Relaxed crystal structures

La2Hf2O7 (Fd-3m), relaxed in HSEsol:
{"group": "Fd-3m", "origin": 2, "cell": {"a": 10.683}, "sites": [["La", "16c", 0, 0, 0], ["Hf", "16d", 0.5, 0.5, 0.5], ["O", "8a", 0.125, 0.125, 0.125], ["O", "48f", 0.419, 0.125, 0.125]]}

Li2Cr2O7 (C2/c), relaxed in r2SCAN:
{"group": "C2/c", "cell": {"a": 7.477, "b": 8.207, "c": 10.01, "beta": 111.91}, "sites": [["Li", "8f", 0.0563, 0.1737, 0.4775], ["Cr", "8f", 0.1915, 0.4791, 0.7104], ["O", "4e", 0, 0.6025, 0.25], ["O", "8f", 0.1273, 0.0113, 0.6403], ["O", "8f", 0.1243, 0.3539, 0.1243], ["O", "8f", 0.2512, 0.1508, 0.388]]}

La2Hf2O7 (Fd-3m), relaxed in LDA:
{"group": "Fd-3m", "origin": 2, "cell": {"a": 10.621}, "sites": [["La", "16c", 0, 0, 0], ["Hf", "16d", 0.5, 0.5, 0.5], ["O", "8a", 0.125, 0.125, 0.125], ["O", "48f", 0.4183, 0.125, 0.125]]}
